Relaxed structures: Fm-3m TiN(100) on Cmce P(010)

10 cells of TiN(100) on 6 of P(010), with [01-3] along [100]; the film is strained by +0.5% and −1.8% in the plane and +0.4% along its normal. The learned potential PET-MAD placed the film on the substrate, for up to three pairs of terminations. DFT then relaxed up to 6 Å on each side of the interface, with the rest of the substrate held and the rest of the film rigid, and the same atoms of each slab alone.

The interface (60 N, 120 P and 60 Ti atoms), relaxed in r2SCAN+rVV10:
240
Lattice="6.5743 0 0 0 13.451 0 0 0 50.4" pbc="T T F"
P 3.279 0.436 6.73
P 6.566 0.436 6.73
P 1.636 1.893 6.737
P 4.923 1.893 6.737
P 3.279 4.92 6.73
P 6.566 4.92 6.73
P 1.636 6.376 6.737
P 4.923 6.376 6.737
P 3.279 9.404 6.73
P 6.566 9.404 6.73
P 1.636 10.86 6.737
P 4.923 10.86 6.737
P 1.636 2.674 8.827
P 4.923 2.674 8.827
P 3.278 4.137 8.822
P 6.565 4.137 8.822
P 1.636 7.158 8.827
P 4.923 7.158 8.827
P 3.278 8.621 8.822
P 6.565 8.621 8.822
P 1.636 11.642 8.827
P 4.923 11.642 8.827
P 3.278 13.105 8.822
P 6.565 13.105 8.822
P 1.644 0.387 12.042
P 4.931 0.387 12.042
P 0 1.855 12.042
P 3.287 1.855 12.042
P 1.644 4.871 12.042
P 4.931 4.871 12.042
P 0 6.339 12.042
P 3.287 6.339 12.042
P 1.644 9.354 12.042
P 4.931 9.354 12.042
P 0 10.822 12.042
P 3.287 10.822 12.042
P 0 2.629 14.153
P 3.287 2.629 14.153
P 1.644 4.097 14.153
P 4.931 4.097 14.153
P 0 7.112 14.153
P 3.287 7.112 14.153
P 1.644 8.58 14.153
P 4.931 8.58 14.153
P 0 11.596 14.153
P 3.287 11.596 14.153
P 1.644 13.064 14.153
P 4.931 13.064 14.153
P 0 0.387 17.372
P 3.287 0.387 17.372
P 1.644 1.855 17.372
P 4.931 1.855 17.372
P 0 4.871 17.372
P 3.287 4.871 17.372
P 1.644 6.339 17.372
P 4.931 6.339 17.372
P 0 9.354 17.372
P 3.287 9.354 17.372
P 1.644 10.822 17.372
P 4.931 10.822 17.372
P 1.644 2.629 19.483
P 4.931 2.629 19.483
P 0 4.097 19.483
P 3.287 4.097 19.483
P 1.644 7.112 19.483
P 4.931 7.112 19.483
P 0 8.58 19.483
P 3.287 8.58 19.483
P 1.644 11.596 19.483
P 4.931 11.596 19.483
P 0 13.064 19.483
P 3.287 13.064 19.483
P 1.644 0.387 22.701
P 4.931 0.387 22.701
P 0 1.855 22.701
P 3.287 1.855 22.701
P 1.644 4.871 22.701
P 4.931 4.871 22.701
P 0 6.339 22.701
P 3.287 6.339 22.701
P 1.644 9.354 22.701
P 4.931 9.354 22.701
P 0 10.822 22.701
P 3.287 10.822 22.701
P 0 2.629 24.813
P 3.287 2.629 24.813
P 1.644 4.097 24.813
P 4.931 4.097 24.813
P 0 7.112 24.813
P 3.287 7.112 24.813
P 1.644 8.58 24.813
P 4.931 8.58 24.813
P 0 11.596 24.813
P 3.287 11.596 24.813
P 1.644 13.064 24.813
P 4.931 13.064 24.813
P 0.032 0.452 27.825
P 4.917 10.793 27.829
P 3.334 0.466 27.963
P 1.681 1.938 27.954
P 4.987 1.921 28.038
P 3.268 9.307 27.956
P 6.538 9.324 28.04
P 1.616 10.779 27.967
P 0.032 4.902 28.203
P 3.277 4.888 28.183
P 4.918 6.343 28.203
P 1.673 6.357 28.184
P 4.96 11.603 29.944
P 6.564 13.096 29.942
P 1.68 2.452 30.146
P 3.269 8.791 30.148
P 1.615 11.634 30.076
P 3.334 13.066 30.073
P 5.08 2.538 30.294
P 0.119 4.06 30.304
P 4.831 7.183 30.305
P 6.444 8.705 30.296
P 3.332 3.886 30.359
P 1.618 7.357 30.359
N 6.417 0.248 33.036
N 5.12 10.993 33.036
N 2.481 12.346 33.044
Ti 1.818 0.943 33.122
N 3.774 1.579 33.057
Ti 5.731 2.232 33.092
N 1.155 2.93 33.061
Ti 3.135 3.651 33.098
N 5.1 4.289 33.057
Ti 0.483 4.92 33.088
N 2.481 5.621 33.053
Ti 4.478 6.322 33.088
N 6.436 6.953 33.057
Ti 1.826 7.59 33.098
N 3.807 8.312 33.061
Ti 5.805 9.011 33.092
N 1.188 9.662 33.057
Ti 3.144 10.299 33.122
Ti 0.527 11.687 33.112
Ti 4.436 13.006 33.113
N 1.817 0.915 35.124
N 5.761 2.259 35.129
N 3.133 3.606 35.138
N 0.507 4.947 35.127
N 4.455 6.294 35.127
N 1.829 7.636 35.138
N 5.776 8.982 35.129
N 3.145 10.326 35.124
N 0.512 11.675 35.121
N 4.45 13.018 35.121
Ti 6.415 0.248 35.162
Ti 3.792 1.594 35.166
Ti 1.158 2.935 35.164
Ti 5.104 4.279 35.16
Ti 2.481 5.621 35.164
Ti 6.432 6.963 35.16
Ti 3.804 8.306 35.164
Ti 1.171 9.648 35.166
Ti 5.122 10.993 35.162
Ti 2.481 12.346 35.166
Ti 1.822 0.914 37.236
Ti 5.762 2.257 37.24
Ti 3.139 3.606 37.24
Ti 0.505 4.945 37.243
Ti 4.456 6.296 37.243
Ti 1.823 7.636 37.24
Ti 5.774 8.985 37.24
Ti 3.14 10.328 37.236
Ti 0.509 11.676 37.235
Ti 4.454 13.016 37.235
N 6.425 0.241 37.287
N 3.793 1.586 37.291
N 1.164 2.931 37.289
N 5.11 4.276 37.288
N 2.481 5.621 37.29
N 6.426 6.966 37.288
N 3.798 8.311 37.289
N 1.169 9.655 37.291
N 5.112 11.001 37.288
N 2.481 12.346 37.289
Ti 6.426 0.241 39.399
N 1.825 0.912 39.369
Ti 3.796 1.587 39.399
N 5.77 2.257 39.369
Ti 1.166 2.932 39.399
N 3.14 3.602 39.369
Ti 5.111 4.277 39.399
N 0.51 4.947 39.369
Ti 2.481 5.622 39.399
N 4.455 6.293 39.369
Ti 6.426 6.967 39.399
N 1.825 7.638 39.369
Ti 3.796 8.312 39.399
N 5.77 8.983 39.369
Ti 1.166 9.657 39.399
N 3.14 10.328 39.369
Ti 5.111 11.002 39.399
N 0.51 11.673 39.369
Ti 2.481 12.347 39.399
N 4.455 13.018 39.369
N 6.427 0.239 41.504
Ti 1.823 0.912 41.484
N 3.797 1.584 41.504
Ti 5.768 2.257 41.484
N 1.167 2.929 41.504
Ti 3.138 3.602 41.484
N 5.112 4.274 41.504
Ti 0.508 4.947 41.484
N 2.482 5.619 41.504
Ti 4.453 6.293 41.484
N 6.427 6.964 41.504
Ti 1.823 7.638 41.484
N 3.797 8.309 41.504
Ti 5.768 8.983 41.484
N 1.167 9.655 41.504
Ti 3.138 10.328 41.484
N 5.112 11 41.504
Ti 0.508 11.673 41.484
N 2.482 12.345 41.504
Ti 4.453 13.018 41.484
Ti 6.427 0.239 43.491
Ti 3.797 1.584 43.491
Ti 1.167 2.929 43.491
Ti 5.112 4.274 43.491
Ti 2.482 5.62 43.491
Ti 6.427 6.965 43.491
Ti 3.797 8.31 43.491
Ti 1.167 9.655 43.491
Ti 5.112 11 43.491
Ti 2.482 12.345 43.491
N 1.825 0.914 43.681
N 5.769 2.259 43.681
N 3.14 3.604 43.681
N 0.51 4.949 43.681
N 4.455 6.294 43.681
N 1.825 7.639 43.681
N 5.769 8.984 43.681
N 3.14 10.329 43.681
N 0.51 11.675 43.681
N 4.455 13.02 43.681

The strained slab of Fm-3m TiN(100) alone (60 N and 60 Ti atoms), relaxed in r2SCAN+rVV10:
120
Lattice="6.5743 0 0 0 13.451 0 0 0 24" pbc="T T F"
N 6.428 0.242 6.658
N 3.798 1.587 6.658
N 1.168 2.933 6.658
N 5.113 4.278 6.658
N 2.483 5.623 6.658
N 6.428 6.968 6.658
N 3.798 8.313 6.658
N 1.168 9.658 6.658
N 5.113 11.003 6.658
N 2.483 12.348 6.658
Ti 1.826 0.915 6.838
Ti 5.77 2.26 6.838
Ti 3.141 3.605 6.838
Ti 0.511 4.95 6.838
Ti 4.455 6.295 6.838
Ti 1.826 7.64 6.838
Ti 5.77 8.986 6.838
Ti 3.14 10.331 6.838
Ti 0.511 11.676 6.838
Ti 4.455 13.021 6.838
N 1.826 0.915 8.814
N 5.77 2.26 8.813
N 3.141 3.605 8.814
N 0.511 4.95 8.814
N 4.456 6.295 8.813
N 1.826 7.64 8.814
N 5.77 8.986 8.813
N 3.141 10.33 8.814
N 0.511 11.676 8.813
N 4.455 13.021 8.814
Ti 6.428 0.243 8.852
Ti 3.798 1.587 8.852
Ti 1.168 2.933 8.851
Ti 5.113 4.278 8.852
Ti 2.483 5.623 8.851
Ti 6.428 6.968 8.852
Ti 3.798 8.313 8.852
Ti 1.168 9.658 8.851
Ti 5.113 11.003 8.852
Ti 2.483 12.348 8.852
Ti 1.826 0.915 10.904
Ti 5.771 2.26 10.904
Ti 3.141 3.605 10.904
Ti 0.511 4.95 10.904
Ti 4.456 6.295 10.904
Ti 1.826 7.64 10.904
Ti 5.771 8.985 10.904
Ti 3.141 10.331 10.904
Ti 0.512 11.676 10.904
Ti 4.456 13.021 10.904
N 6.428 0.242 10.97
N 3.799 1.587 10.97
N 1.169 2.932 10.97
N 5.113 4.278 10.97
N 2.484 5.622 10.97
N 6.428 6.968 10.97
N 3.798 8.313 10.97
N 1.169 9.658 10.97
N 5.114 11.003 10.97
N 2.484 12.348 10.97
N 1.827 0.914 13.047
N 5.772 2.259 13.047
N 3.142 3.604 13.047
N 0.512 4.949 13.047
N 4.457 6.294 13.047
N 1.827 7.639 13.047
N 5.772 8.985 13.047
N 3.142 10.33 13.047
N 0.512 11.675 13.047
N 4.457 13.02 13.047
Ti 6.428 0.243 13.077
Ti 3.798 1.589 13.077
Ti 1.168 2.934 13.077
Ti 5.113 4.279 13.077
Ti 2.483 5.624 13.077
Ti 6.428 6.969 13.077
Ti 3.798 8.314 13.077
Ti 1.168 9.659 13.077
Ti 5.113 11.004 13.077
Ti 2.483 12.349 13.077
N 6.429 0.241 15.182
Ti 1.825 0.914 15.162
N 3.799 1.586 15.182
Ti 5.77 2.259 15.162
N 1.169 2.931 15.182
Ti 3.14 3.604 15.162
N 5.114 4.276 15.182
Ti 0.51 4.949 15.162
N 2.484 5.621 15.182
Ti 4.455 6.294 15.162
N 6.429 6.966 15.182
Ti 1.825 7.639 15.162
N 3.799 8.311 15.182
Ti 5.77 8.985 15.162
N 1.169 9.656 15.182
Ti 3.14 10.33 15.162
N 5.114 11.002 15.182
Ti 0.51 11.675 15.162
N 2.484 12.347 15.182
Ti 4.455 13.02 15.162
Ti 6.429 0.241 17.169
Ti 3.799 1.586 17.169
Ti 1.169 2.931 17.169
Ti 5.114 4.276 17.169
Ti 2.484 5.622 17.169
Ti 6.429 6.967 17.169
Ti 3.799 8.312 17.169
Ti 1.169 9.657 17.169
Ti 5.114 11.002 17.169
Ti 2.484 12.347 17.169
N 1.827 0.916 17.359
N 5.771 2.261 17.359
N 3.142 3.606 17.359
N 0.512 4.951 17.359
N 4.457 6.296 17.359
N 1.827 7.641 17.359
N 5.771 8.986 17.359
N 3.142 10.331 17.359
N 0.512 11.676 17.359
N 4.457 13.021 17.359
